Relaxed point defects in ScSbO4 (I41md)

Each is one defect in a periodic cell, named by the atoms that it adds and removes. Nearby atoms may have rearranged, and its site needn't be the most stable one. Unless it was free, the lattice is the bulk crystal's, which may come from another functional.

One interstitial Sb atom (O64Sb17Sc16, charge +3), loosely relaxed in r2SCAN:
97
Lattice="6.6747 -6.6747 6.3825 6.6747 6.6747 6.3825 -6.6747 -6.6747 6.3825" pbc="T T T"
O 1.235 -0.085 1.705
O -0.122 -1.908 3.558
O 1.293 0.077 4.73
Sc 3.305 0.075 4.737
O -2.046 -3.405 4.884
Sb 0.014 -3.366 4.903
O 2.08 -3.353 4.859
O 4.657 -3.367 4.905
O 4.632 3.24 4.893
O 0.038 -4.652 6.324
O 0.001 -2.04 6.315
Sc 0.001 -0.004 6.343
Sc 6.496 -0.041 6.26
Sb -3.322 -3.331 6.439
Sb 3.339 -3.318 6.442
O -3.418 -5.356 6.499
O 3.382 -5.387 6.506
O 3.347 -1.262 6.463
O 3.346 1.311 6.5
O -2.03 -3.327 7.879
Sc 0.012 -3.314 7.935
O 2.049 -3.319 7.879
O 4.646 -3.286 7.868
Sc 6.691 -3.215 7.912
O 4.539 3.409 7.877
Sb 6.307 4.195 7.933
Sb 3.274 -6.715 8.017
Sb -3.357 -6.649 8.032
Sb 3.305 0.001 8.037
Sc 7.963 1.971 8.009
O 5.428 -7.004 8.087
O 1.265 -6.698 8.066
O -1.309 -6.631 8.086
O 7.904 -0.104 8.067
O 1.267 0.005 8.084
O 5.367 -0.002 8.097
O 9.712 1.382 9.306
O 3.396 -5.383 9.41
O 3.321 1.328 9.446
Sc -3.122 -9.898 9.547
O 3.302 -7.959 9.509
O -3.303 -7.921 9.501
O -3.43 -5.346 9.452
Sc -3.307 -3.322 9.501
Sc 3.343 -3.316 9.485
O 3.328 -1.27 9.5
Sb -0.014 -6.666 9.612
O 6.676 -4.578 9.614
O -0.052 -8.708 9.663
Sb 6.669 -6.552 9.708
O 0.034 -4.616 9.661
O 6.614 -2.073 9.699
O -0.036 -2.024 9.662
Sb 6.576 -0.099 9.697
O 6.738 2.001 9.698
O -1.34 -6.592 11.023
O 1.248 -6.655 11.079
Sc 3.29 -6.6 11.1
O 5.338 -6.495 11.119
O 7.931 -0.052 11.079
O 5.324 0.035 11.125
O 1.268 0.053 11.082
Sc 3.298 0.087 11.103
Sc 9.951 0.099 11.111
Sb 0.019 -9.992 11.208
Sb 0.016 -3.355 11.186
O 4.652 -3.395 11.223
Sb 6.687 -3.354 11.233
O 8.711 -3.323 11.213
O 2.043 -9.984 11.285
O 2.065 -3.277 11.276
O -0.187 -1.867 12.412
Sc -0.022 -13.17 12.646
O -0.025 -8.68 12.622
O 0.026 -11.223 12.709
O 0.107 -4.597 12.713
O 6.735 -4.631 12.671
O 6.636 -2.047 12.651
Sc 6.63 -0.014 12.739
O 3.406 -7.942 12.818
Sb 9.95 -3.334 12.762
Sb 3.452 -3.21 12.759
O 10.003 -1.277 12.808
O 3.438 -1.209 12.823
O 3.065 -5.315 12.967
O 4.692 -3.384 14.229
O 8.718 -3.288 14.241
O 2.203 -3.006 14.236
O 2.058 -9.887 14.26
Sc 6.715 -3.335 14.296
Sb 3.407 -6.762 14.397
O 5.38 -6.587 14.453
O 3.399 -7.928 15.908
Sc 9.912 -3.33 15.941
Sb 6.668 -6.656 16.012
O 6.728 -4.59 16.044
O 5.323 -6.461 17.391

One interstitial Sb atom (O64Sb17Sc16, charge +4, atomic moments summing to 0.9 μB), loosely relaxed in r2SCAN:
97
Lattice="6.6747 -6.6747 6.3825 6.6747 6.6747 6.3825 -6.6747 -6.6747 6.3825" pbc="T T T"
O 1.232 -0.093 1.696
O -0.047 -1.948 3.468
O 1.288 0.06 4.72
Sc 3.301 0.075 4.739
O -2.033 -3.404 4.87
Sb 0.019 -3.399 4.891
O 2.078 -3.373 4.861
O 4.652 -3.365 4.9
O 4.645 3.257 4.907
O 0.04 -4.654 6.334
O 0.004 -2.048 6.272
Sc 0.002 -0.015 6.336
Sc 6.474 -0.036 6.258
Sb -3.312 -3.334 6.437
Sb 3.342 -3.321 6.447
O -3.415 -5.355 6.499
O 3.389 -5.393 6.508
O 3.349 -1.262 6.461
O 3.363 1.313 6.505
O -2.026 -3.316 7.88
Sc 0.018 -3.295 7.932
O 2.053 -3.313 7.883
O 4.654 -3.284 7.867
Sc 6.7 -3.183 7.909
O 4.599 3.415 7.891
Sb 6.333 4.24 7.919
Sb 3.267 -6.717 8.017
Sb -3.35 -6.643 8.034
Sb 3.3 -0.006 8.04
Sc 8.016 1.886 8.016
O 5.443 -7.04 8.08
O 1.264 -6.694 8.066
O -1.311 -6.632 8.084
O 7.906 -0.158 8.066
O 1.264 -0.012 8.081
O 5.367 -0.01 8.098
O 9.719 1.37 9.295
O 3.414 -5.386 9.406
O 3.319 1.328 9.44
O 3.294 -7.959 9.507
O -3.314 -7.92 9.497
O -3.443 -5.346 9.453
Sc -3.313 -3.328 9.505
Sc 3.36 -3.317 9.486
O 3.334 -1.271 9.507
Sc 3.242 -10.006 9.567
Sc -3.154 -9.89 9.573
Sb -0.014 -6.66 9.61
O 6.673 -4.565 9.611
O 6.737 2.033 9.641
O -0.046 -8.7 9.657
Sb 6.681 -6.527 9.691
O 0.027 -4.612 9.657
O 6.601 -2.076 9.714
O -0.035 -2.025 9.687
Sb 6.561 -0.111 9.697
O -1.345 -6.574 11.017
O 1.241 -6.616 11.09
Sc 3.289 -6.598 11.094
O 5.349 -6.547 11.091
O 7.924 -0.021 11.065
O 1.266 0.061 11.085
Sc 3.296 0.091 11.101
O 5.323 0.062 11.128
Sc 9.952 0.095 11.115
Sb 0.02 -9.982 11.199
Sb 0.014 -3.369 11.189
O 4.636 -3.396 11.245
Sb 6.678 -3.356 11.244
O 8.71 -3.333 11.225
O 2.049 -9.982 11.285
O 2.05 -3.295 11.275
O -0.122 -1.872 12.456
Sc -0.02 -13.133 12.64
O -0.031 -8.665 12.607
O 0.03 -11.2 12.71
O 6.709 -4.639 12.678
O 6.638 -2.046 12.659
Sc 6.631 -0.011 12.742
O 3.421 -7.943 12.806
O 0.087 -4.543 12.79
Sb 9.958 -3.337 12.77
Sb 3.407 -3.199 12.763
O 10.012 -1.286 12.813
O 3.404 -1.21 12.828
O 3.053 -5.311 12.983
O 4.632 -3.354 14.24
O 8.729 -3.295 14.248
O 2.062 -2.982 14.242
O 2.066 -9.878 14.257
Sc 6.697 -3.333 14.293
Sb 3.427 -6.795 14.399
O 5.389 -6.606 14.451
O 3.404 -7.937 15.923
Sb 6.671 -6.655 16.013
O 6.714 -4.588 16.039
O 5.328 -6.479 17.4

O in place of one Sc atom (O65Sb16Sc15, charge +1), loosely relaxed in r2SCAN:
96
Lattice="6.6747 -6.6747 6.3825 6.6747 6.6747 6.3825 -6.6747 -6.6747 6.3825" pbc="T T T"
O 1.32 0.003 1.707
Sb 0.001 -0.002 3.148
O 0 -2.062 3.302
O 1.294 -0.001 4.636
Sc 3.332 -0.002 4.737
Sb 0 -3.341 4.838
O -2.053 -3.349 4.89
O 2.053 -3.35 4.89
O 4.633 -3.338 4.881
O 4.632 3.335 4.883
Sc 0 -0.001 6.2
O -0.001 -4.641 6.28
O 0 -2.046 6.282
Sc 0 -6.675 6.384
Sb 3.342 -3.337 6.444
Sb 3.341 3.333 6.444
O -3.324 -5.384 6.486
O 3.325 -5.383 6.486
O 3.347 -1.287 6.499
O 3.347 1.282 6.498
O -2.041 -3.325 7.885
Sc 0 -3.347 7.899
O 2.041 -3.326 7.885
O 4.635 -3.327 7.894
O 4.633 3.321 7.894
Sc 6.674 3.434 7.948
Sc 6.675 -3.427 7.961
O 1.305 0 8.011
Sb 3.354 -0.002 8.049
Sb -3.391 -6.676 8.057
O -1.293 -6.674 8.091
O 1.294 -6.673 8.091
Sb 3.391 -6.676 8.057
O 5.353 -6.673 8.093
O 5.379 -0.005 8.098
O 7.971 -0.004 8.099
Sb 0 0 9.43
O -3.3 -7.981 9.498
O 3.3 -7.98 9.498
O -3.298 -5.372 9.5
O 3.299 -5.372 9.5
Sc -3.334 -3.348 9.527
Sc 3.334 -3.348 9.527
O 3.238 -1.27 9.533
O 3.243 1.266 9.533
Sb 0 -6.673 9.632
Sb 6.675 0.001 9.627
O 0.001 -8.744 9.661
O 0 -4.602 9.668
O 6.674 -4.615 9.685
O 0 -1.984 9.66
O 6.675 -2.044 9.664
O 6.674 2.041 9.664
O 5.381 -6.677 11.018
O -1.281 -6.679 11.091
O 1.283 -6.678 11.09
Sc 3.343 -6.676 11.119
O 5.389 -0.002 11.083
O 7.961 0 11.083
Sb 0 -9.994 11.197
Sb 0 -3.354 11.21
Sb 6.675 -3.336 11.222
O 1.115 0.01 11.192
Sc 3.43 -0.002 11.181
Sc 9.921 -0.001 11.181
O 2.041 -10.015 11.263
O 2.044 -3.34 11.265
O 4.622 -3.327 11.272
O 8.727 -3.327 11.272
O -0.003 -11.325 12.615
O 0.001 -2.033 12.623
O 0.001 -8.759 12.694
Sc 0.001 -6.677 12.716
O 0 -4.608 12.695
O 6.674 -4.632 12.664
O 6.675 -2.034 12.661
Sb 3.332 -10.012 12.826
Sb 3.333 -3.341 12.827
O 3.325 -7.962 12.881
O 3.327 -5.393 12.881
O 3.348 -1.294 12.869
O 10 -1.294 12.869
O 2.04 -10.003 14.277
O 2.041 -3.354 14.277
O 4.634 -3.353 14.267
O 8.715 -3.353 14.268
Sc 6.675 -3.327 14.278
Sb 3.321 -6.677 14.431
O 5.37 -6.676 14.392
O 3.436 -7.944 15.916
O 3.434 -5.41 15.915
Sc 3.338 -3.332 15.908
Sc 10.012 -3.332 15.908
O 6.674 -4.687 16.038
O 5.562 -6.666 17.577
O 6.674 -6.648 18.458

O in place of one Sc atom (O65Sb16Sc15, charge -1), loosely relaxed in r2SCAN:
96
Lattice="6.6747 -6.6747 6.3825 6.6747 6.6747 6.3825 -6.6747 -6.6747 6.3825" pbc="T T T"
O 1.349 -0.068 1.838
Sb -0.012 -0.014 3.216
O -0.031 -2.067 3.319
O 1.283 -0.014 4.702
Sc 3.319 -0.014 4.742
Sb 0.002 -3.36 4.833
O -2.054 -3.367 4.897
O 4.641 -3.391 4.897
O 2.058 -3.344 4.887
O 4.605 3.329 4.886
O -6.123 -6.169 5.962
O 0.01 -4.639 6.292
O 0.003 -2.058 6.279
Sc -0.008 -0.01 6.301
Sb -3.345 -3.351 6.44
Sb 3.337 -3.364 6.443
O -3.316 -5.393 6.5
O 3.287 -5.395 6.489
O 3.336 -1.306 6.509
O 3.323 1.271 6.504
O 4.647 -3.39 7.879
O -2.042 -3.32 7.882
Sc 0.002 -3.325 7.924
O 2.046 -3.327 7.889
O 4.631 3.337 7.877
Sc 6.682 3.53 7.852
Sb 3.399 -6.68 8.045
Sc 6.687 -3.406 7.968
O 7.929 -0.036 8.05
Sb -3.374 -6.696 8.069
O -1.291 -6.666 8.071
O 1.299 -6.667 8.097
O 5.366 -6.652 8.131
O 1.251 0.013 8.115
Sb 3.308 -0.01 8.064
O 5.355 -0.048 8.093
O -3.252 -8.002 9.515
O 3.309 -7.986 9.491
O -3.288 -5.384 9.509
O 3.286 -5.38 9.499
Sc 3.33 -3.357 9.53
Sc -3.33 -3.349 9.528
O 3.259 -1.29 9.534
O 3.334 1.278 9.512
Sc 3.368 3.333 9.515
O -0.014 -8.707 9.636
Sb -0.011 -6.651 9.625
Sb 6.676 0.015 9.617
O 6.663 2.049 9.648
O -0.013 -4.605 9.687
O 6.678 -4.624 9.696
O 6.66 -2.061 9.651
O 0.066 -2.033 9.666
Sb 0.008 -9.991 11.145
O -1.301 -6.698 11.081
O 1.268 -6.71 11.086
Sc 3.323 -6.686 11.113
O 5.369 -6.674 11.078
O 5.394 -0.004 11.083
O 7.957 -0.012 11.059
Sc 10.024 -0.025 11.131
O 1.271 0.333 11.109
O 2.052 -9.992 11.239
Sb 6.672 -3.336 11.224
Sc 3.417 -0.004 11.172
O 2.069 -3.38 11.262
Sb -0.002 -3.321 11.254
O 4.63 -3.33 11.269
O 8.716 -3.343 11.272
O 0.184 -11.403 12.566
O 0.051 -2.016 12.61
O -0.021 -8.825 12.679
Sc -0.035 -6.679 12.715
O -0.015 -4.657 12.685
O 6.675 -4.635 12.664
O 6.675 -2.036 12.661
Sc 6.734 0.001 12.732
Sb 3.324 -3.348 12.821
Sb 10.005 -3.338 12.827
O 3.299 -7.984 12.854
O 3.306 -5.4 12.858
O 3.353 -1.297 12.87
O 9.948 -1.301 12.881
O 2.034 -10.059 14.265
O 4.632 -3.368 14.251
O 8.713 -3.374 14.278
O 2.047 -3.331 14.275
Sc 6.672 -3.338 14.277
Sb 3.3 -6.69 14.409
O 5.342 -6.693 14.397
O 3.259 -7.998 15.83
O 3.265 -5.391 15.836
Sc 3.335 -3.364 15.898
Sb 6.563 -6.68 15.993
O 6.624 -4.606 16.011
O 5.253 -6.701 17.298

O in place of one Sc atom (O65Sb16Sc15, charge -3), loosely relaxed in r2SCAN:
96
Lattice="6.6747 -6.6747 6.3825 6.6747 6.6747 6.3825 -6.6747 -6.6747 6.3825" pbc="T T T"
O 1.359 -0.109 1.827
O -0.01 -2.052 3.332
O 1.294 0.002 4.699
Sc 3.335 -0.017 4.736
Sb 0.002 -3.362 4.831
O -2.038 -3.357 4.896
O 2.045 -3.352 4.889
O 4.614 -3.364 4.886
O 4.607 3.316 4.879
O 0.005 -4.65 6.286
O 0.006 -2.068 6.284
Sc -0.002 -0.026 6.315
Sb -3.348 -3.365 6.446
Sb 3.346 -3.37 6.444
Sb 3.344 3.33 6.445
O -3.317 -5.398 6.5
O 3.305 -5.401 6.497
O 3.357 -1.315 6.479
O 3.361 1.277 6.479
Sc 6.679 3.587 7.846
Sc 0.005 -3.351 7.92
O 4.645 -3.389 7.887
O -2.04 -3.331 7.885
O 2.048 -3.339 7.887
O 4.636 3.355 7.886
Sc 6.68 -3.255 7.972
O 1.296 -0.018 8.034
Sb 3.331 -0.019 8.043
Sb -3.376 -6.699 8.058
O -1.296 -6.654 8.074
O 1.293 -6.658 8.076
Sb 3.374 -6.696 8.057
O 5.391 -0.027 8.061
O 7.952 -0.018 8.06
O 5.321 -6.757 8.2
O 9.877 -1.339 9.449
O -3.235 -8.003 9.515
O 3.251 -8.001 9.513
O -3.293 -5.387 9.506
O 3.286 -5.386 9.509
Sc 3.338 -3.352 9.528
Sc -3.326 -3.35 9.528
O 3.426 -1.333 9.455
O 3.41 1.29 9.461
Sc 3.365 3.313 9.523
O -0.004 -8.7 9.625
Sb -0.003 -6.651 9.622
Sb 6.674 -6.668 9.591
O 0.026 -2.098 9.615
Sb 6.674 0.045 9.624
O 6.675 2.069 9.63
O -0.001 -4.623 9.687
O 6.678 -4.603 9.676
O 6.667 -2.027 9.696
Sb 0.004 -0.031 9.662
O 1.429 -0.059 10.856
O -1.288 -6.684 11.081
O 1.287 -6.688 11.077
Sc 3.339 -6.694 11.121
O 5.379 -6.667 11.086
Sc 3.303 -0.023 11.141
O 5.383 0.015 11.071
O 7.958 0.01 11.074
Sc 10.037 -0.03 11.141
Sb 0.004 -9.968 11.177
Sb 0.004 -3.287 11.238
Sb 6.678 -3.341 11.233
O 2.075 -10.009 11.26
O 2.076 -3.353 11.263
O 4.64 -3.355 11.274
O 8.716 -3.352 11.274
O -0.093 -12.581 12.621
O -0.002 -1.994 12.605
O 0.074 -11.217 12.714
O 0.008 -8.713 12.683
Sc 0.003 -6.627 12.715
O 0.008 -4.613 12.679
O 6.681 -4.647 12.666
O 6.675 -2.057 12.687
Sc 6.67 -0.014 12.705
Sb 3.335 -3.346 12.827
O 3.318 -7.986 12.863
O 3.31 -5.397 12.864
O 3.413 -1.314 12.879
O 9.94 -1.317 12.882
O 2.04 -10.053 14.279
O 4.637 -3.396 14.269
Sc 6.678 -3.393 14.305
O 8.718 -3.39 14.274
O 2.047 -3.31 14.271
Sb 3.345 -6.695 14.429
O 5.381 -6.696 14.408
O 3.254 -5.383 15.845
Sc 3.322 -3.364 15.904
O 6.665 -4.637 16.029
O 5.203 -6.813 17.162

O in place of one Sc atom (O65Sb16Sc15, charge -2, atomic moments summing to 0.9 μB), loosely relaxed in r2SCAN:
96
Lattice="6.6747 -6.6747 6.3825 6.6747 6.6747 6.3825 -6.6747 -6.6747 6.3825" pbc="T T T"
O 1.347 -0.09 1.802
O -0.003 -2.049 3.334
O 1.293 0.007 4.694
Sc 3.332 -0.016 4.735
Sb 0.003 -3.355 4.833
O -2.051 -3.353 4.896
O 2.059 -3.353 4.893
O 4.636 -3.378 4.891
O 4.602 3.315 4.882
O 0.003 -4.645 6.28
O 0.005 -2.066 6.283
Sc -0.002 -0.025 6.315
Sb -3.343 -3.365 6.446
Sb 3.347 -3.369 6.446
Sb 3.341 3.328 6.445
O -3.321 -5.4 6.497
O 3.325 -5.403 6.494
O 3.358 -1.316 6.479
O 3.361 1.271 6.483
Sc 6.678 3.597 7.845
Sc 0.004 -3.352 7.92
O 4.661 -3.394 7.875
O -2.043 -3.336 7.885
O 2.052 -3.343 7.884
O 4.634 3.357 7.882
Sc 6.682 -3.205 8.014
O 1.289 -0.009 8.046
Sb 3.328 -0.02 8.043
Sb -3.376 -6.701 8.057
O -1.294 -6.656 8.079
O 1.289 -6.657 8.077
Sb 3.371 -6.699 8.056
O 5.394 -0.042 8.063
O 7.946 -0.034 8.061
O 5.325 -6.755 8.186
O -3.247 -8.005 9.511
O 3.251 -8.003 9.508
O -3.301 -5.389 9.499
O 3.293 -5.389 9.5
Sc -3.329 -3.354 9.529
Sc 3.337 -3.357 9.529
O 3.414 -1.335 9.454
O 3.413 1.286 9.461
Sc 3.366 3.31 9.518
O -0.002 -8.702 9.629
Sb 6.675 -6.662 9.589
Sb -0.002 -6.645 9.621
O 0.024 -2.096 9.621
Sb 6.672 0.058 9.626
O 6.674 2.081 9.634
O -0.001 -4.619 9.689
O 6.678 -4.593 9.675
O 6.671 -2.02 9.716
Sb -0.001 -0.042 9.665
O 1.419 -0.034 10.878
O -1.288 -6.69 11.077
O 1.285 -6.692 11.076
Sc 3.34 -6.692 11.118
O 5.381 -6.663 11.075
Sc 3.309 -0.029 11.138
O 5.382 0.019 11.069
O 7.955 0.016 11.073
Sc 10.025 -0.036 11.135
Sb 0.004 -9.96 11.158
Sb 0.003 -3.292 11.239
Sb 6.677 -3.343 11.243
O 2.051 -10.032 11.263
O 2.078 -3.359 11.264
O 4.638 -3.354 11.276
O 8.716 -3.351 11.277
O -0.047 -12.593 12.583
O 0.003 -1.99 12.598
O 0.074 -11.253 12.719
O 0.004 -8.744 12.665
Sc 0 -6.624 12.712
O 0.004 -4.614 12.682
O 6.678 -4.65 12.668
O 6.674 -2.056 12.691
Sc 6.667 -0.012 12.707
Sb 3.336 -3.348 12.827
O 3.317 -7.989 12.86
O 3.309 -5.403 12.865
O 3.411 -1.312 12.882
O 9.938 -1.313 12.885
O 2.027 -10.057 14.263
O 4.638 -3.398 14.269
Sc 6.677 -3.392 14.299
O 8.716 -3.397 14.273
O 2.046 -3.313 14.268
Sb 3.343 -6.696 14.425
O 5.383 -6.689 14.42
O 3.22 -8.015 15.827
O 3.255 -5.388 15.843
Sc 3.321 -3.368 15.899
O 6.661 -4.622 16.059
O 5.217 -6.787 17.203

O in place of one Sb atom (O65Sb15Sc16, charge -1, atomic moments summing to 1.7 μB), loosely relaxed in r2SCAN:
96
Lattice="6.6747 -6.6747 6.3825 6.6747 6.6747 6.3825 -6.6747 -6.6747 6.3825" pbc="T T T"
Sc 0 0 0.091
O 1.45 0.012 1.48
O 0.002 -2.23 3.31
O 1.122 -0.008 4.683
Sc 3.357 0.004 4.668
Sb 0.002 -3.358 4.83
O -2.052 -3.329 4.884
O 2.055 -3.331 4.884
O 4.624 -3.322 4.876
O 4.624 3.329 4.877
O 0.001 -4.625 6.292
O 0.002 -2.025 6.29
O -3.217 -5.358 6.436
O 3.22 -5.358 6.437
Sb -3.314 -3.333 6.425
Sb 3.317 -3.333 6.425
O 3.262 -1.268 6.444
O 3.267 1.273 6.445
Sc 0.004 -0.004 6.513
O 4.622 -3.321 7.847
O 4.621 3.326 7.848
O 5.226 -6.664 7.861
O -2.036 -3.31 7.892
Sc 0.002 -3.323 7.93
O 2.039 -3.311 7.892
Sb -3.316 -6.672 7.983
Sb 3.319 -6.672 7.983
Sc 6.676 -3.412 7.973
Sb 3.348 0.002 8.022
O 5.372 0 8.033
O 7.98 0.001 8.033
Sc 6.676 3.414 7.975
O -1.274 -6.672 8.069
O 1.277 -6.672 8.069
O 1.29 0.004 8.143
O -3.319 -7.963 9.462
O 3.32 -7.963 9.463
O -3.313 -5.381 9.464
O 3.317 -5.381 9.464
Sc 3.366 -3.336 9.509
O 3.352 -1.295 9.461
O 3.355 1.298 9.462
Sc 3.366 3.341 9.509
Sb 0.002 -6.674 9.618
O 6.676 -1.97 9.648
Sb 6.676 0 9.61
O 6.675 1.97 9.649
O 0.002 -8.715 9.667
O 0.001 -4.634 9.671
O 6.676 -4.44 9.694
O 0.001 -2.053 9.693
Sb 0.001 0 9.719
O 6.674 -6.65 10.24
O -1.308 -6.676 11.064
O 1.31 -6.675 11.064
Sc 3.321 -6.67 11.05
O 5.554 -6.683 11.068
O 1.315 0.001 11.113
Sc 3.345 0.001 11.109
O 5.382 -0.002 11.068
O 7.97 -0.001 11.069
Sc 10.006 0.001 11.109
Sb 0.002 -9.993 11.236
Sb 0.002 -3.352 11.239
Sb 6.676 -3.313 11.215
O 2.054 -9.999 11.258
O 2.054 -3.345 11.259
O 4.623 -3.342 11.267
O 8.729 -3.342 11.267
O 0 -11.304 12.661
O 0.003 -8.705 12.671
Sc 0.002 -6.673 12.721
O 6.676 -4.653 12.667
O 0.002 -4.643 12.67
O 6.676 -2.05 12.679
O 0.001 -2.044 12.664
Sc 6.675 0 12.681
O 3.413 -7.943 12.826
O 3.409 -5.402 12.827
Sb 3.361 -3.336 12.808
Sb 9.992 -3.336 12.807
O 3.459 -1.312 12.821
O 9.892 -1.312 12.82
O 2.056 -9.997 14.23
O 2.056 -3.349 14.231
O 4.639 -3.363 14.275
Sc 6.676 -3.36 14.311
O 8.714 -3.363 14.275
Sb 3.33 -6.672 14.404
O 5.388 -6.671 14.524
O 3.325 -7.97 15.843
O 3.324 -5.376 15.844
Sc 3.312 -10.011 15.892
Sc 3.311 -3.334 15.891
O 6.675 -4.621 16.077
O 5.361 -6.675 17.495

O in place of one Sb atom (O65Sb15Sc16, charge -3), loosely relaxed in r2SCAN:
96
Lattice="6.6747 -6.6747 6.3825 6.6747 6.6747 6.3825 -6.6747 -6.6747 6.3825" pbc="T T T"
Sc 0 0 0.133
O 1.458 0.007 1.451
O 0.013 -2.293 3.293
O -0.005 -0.009 3.881
Sc 3.279 0.002 4.666
Sb 0.003 -3.358 4.829
O 1.176 0.02 4.751
O -2.053 -3.326 4.888
O 2.058 -3.332 4.889
O 4.62 -3.322 4.87
O 4.62 3.328 4.87
O 0 -4.63 6.289
O 0.005 -2.05 6.304
O -3.189 -5.354 6.427
O 3.197 -5.354 6.429
Sb -3.314 -3.339 6.426
Sb 3.32 -3.339 6.426
O 3.287 -1.277 6.455
O 3.286 1.279 6.456
O 5.22 -6.673 7.84
O 4.621 -3.328 7.848
O 4.62 3.33 7.848
O -2.036 -3.307 7.897
Sc 0.002 -3.318 7.925
O 2.041 -3.31 7.897
Sb -3.35 -6.672 7.986
Sb 3.352 -6.673 7.987
Sc 6.677 -3.438 7.965
Sb 3.343 0.001 8.023
O 5.367 0.001 8.028
O 7.984 0.002 8.028
Sc 6.677 3.431 7.962
O -1.28 -6.675 8.073
O 1.282 -6.674 8.074
O 1.289 0.002 8.128
O -3.308 -7.968 9.465
O 3.307 -7.968 9.467
O -3.3 -5.376 9.465
O 3.303 -5.377 9.466
Sc 3.378 -3.349 9.511
O 3.355 -1.298 9.464
O 3.357 1.3 9.464
Sc 3.377 3.352 9.51
Sb 0 -6.673 9.628
O 6.677 -1.951 9.643
Sb 6.675 -0.001 9.608
O 6.674 1.949 9.644
O 0.002 -8.717 9.674
O 0.001 -4.629 9.671
O 6.681 -4.388 9.682
O 0.002 -2.055 9.684
Sb 0.001 0.002 9.706
O -1.32 -6.675 11.065
O 1.319 -6.673 11.066
Sc 3.394 -6.672 11.051
O 5.494 -6.657 11.142
O 1.316 0.001 11.097
Sc 3.341 0.001 11.117
O 5.38 -0.002 11.072
O 7.971 0.001 11.072
Sc 10.01 0.001 11.117
Sb 0.001 -9.998 11.24
Sb 0.002 -3.348 11.239
Sb 6.677 -3.317 11.213
O 2.059 -9.999 11.253
O 2.059 -3.348 11.253
O 4.622 -3.342 11.271
O 8.733 -3.341 11.272
O -0.001 -11.298 12.644
O 0.001 -2.051 12.645
O 0.003 -8.703 12.668
Sc 0 -6.675 12.707
O 0.001 -4.648 12.664
O 6.677 -4.617 12.694
O 6.677 -2.041 12.671
Sc 6.676 0.002 12.688
O 3.388 -7.951 12.839
Sc 6.677 -6.67 12.807
O 3.391 -5.395 12.839
Sb 3.36 -3.333 12.808
Sb 9.994 -3.333 12.808
O 3.482 -1.317 12.812
O 9.872 -1.317 12.813
O 2.059 -10.005 14.229
O 2.058 -3.346 14.228
O 4.637 -3.36 14.281
O 8.716 -3.361 14.28
Sc 6.676 -3.348 14.31
Sb 3.333 -6.673 14.406
O 5.389 -6.673 14.509
O 3.319 -7.972 15.846
O 3.321 -5.374 15.847
Sc 3.3 -10.023 15.893
Sc 3.298 -3.322 15.892
O 6.676 -4.616 16.067
O 5.361 -6.674 17.48

O in place of one Sb atom (O65Sb15Sc16, charge -5), loosely relaxed in r2SCAN:
96
Lattice="6.6747 -6.6747 6.3825 6.6747 6.6747 6.3825 -6.6747 -6.6747 6.3825" pbc="T T T"
O -0.671 -0.976 2.136
Sc 2.947 -3.211 3.158
O 0.714 -2.355 3.414
Sc 3.255 0.033 4.713
O -2.017 -3.237 4.842
Sb 0.049 -3.38 4.865
O 4.606 -3.297 4.871
O 1.443 0.158 4.922
O 4.612 3.346 4.889
O 2.105 -3.552 5.055
Sc 0.001 -0.004 6.124
O -0.067 -4.656 6.325
O 0.083 -2.092 6.318
O 6.629 2.083 6.343
O -3.053 -5.308 6.396
Sb -3.28 -3.303 6.429
Sc -6.577 -6.686 6.466
O 3.324 -5.396 6.514
Sb 3.4 -3.349 6.485
O 3.386 -1.316 6.508
O 3.437 1.3 6.525
O -5.11 -6.45 7.708
O 5.177 -6.686 7.768
Sc 0.036 -3.29 7.93
O 2.078 -3.348 7.926
O 4.676 -3.346 7.923
O -2.011 -3.219 7.901
O 4.578 3.361 7.899
Sb 3.223 -6.714 8.021
Sb -3.28 -6.618 7.998
Sc 6.729 -3.484 8.006
Sb 3.323 -0.014 8.032
Sc 6.595 3.706 8.003
O -1.252 -6.704 8.083
O 1.226 -6.664 8.064
O 1.287 -0.004 8.098
O 5.366 -0.035 8.068
O 7.97 0.03 8.07
O -3.29 -7.934 9.437
O 3.292 -5.393 9.442
O 3.21 -8 9.453
O -3.173 -5.324 9.451
Sc 3.379 -3.374 9.546
O 3.338 -1.311 9.486
O 3.35 1.29 9.483
Sb 6.672 0.01 9.609
O 0.03 -8.718 9.684
Sb -0.013 -6.681 9.667
O -0.013 -4.632 9.664
O 6.645 -4.49 9.715
O 0.004 -2.061 9.681
O 6.735 -1.979 9.667
O 6.57 1.994 9.66
O -1.285 -6.681 11.105
Sc 3.435 -6.676 11.116
O 1.285 -6.636 11.089
O 1.308 0.017 11.066
Sc 3.332 0.002 11.125
O 5.369 -0.049 11.053
O 7.957 0.059 11.091
Sc 10.017 0.081 11.119
Sb 0.002 -3.376 11.237
Sb 6.68 -3.363 11.22
Sb -0.035 -9.985 11.256
O 2.055 -10.031 11.292
O 5.252 -6.816 11.267
O 2.056 -3.35 11.251
O 8.733 -3.368 11.28
O 4.612 -3.333 11.284
O -0.015 -2.007 12.552
O -0.066 -11.303 12.654
O 0.021 -8.711 12.708
Sc -0.001 -6.642 12.727
O 6.585 -4.595 12.721
O 6.667 -2.05 12.665
Sc 6.619 -0.019 12.68
Sb 9.985 -3.352 12.827
Sb 3.355 -3.32 12.828
O 3.495 -1.288 12.815
O 9.845 -1.323 12.815
O 3.234 -7.957 12.908
O 3.293 -5.358 12.883
O 1.967 -3.263 14.136
O 2.091 -10.069 14.245
Sc 6.588 -3.371 14.318
O 8.668 -3.389 14.266
Sb 3.343 -6.633 14.427
O 4.551 -3.333 14.352
O 5.374 -6.655 14.483
Sc 3.329 -9.998 15.907
O 3.303 -7.933 15.884
O 3.265 -5.312 15.856
Sc 9.954 -3.345 15.905
Sb 6.669 -6.67 16.024
O 6.698 -4.603 16.078
O 5.368 -6.645 17.445
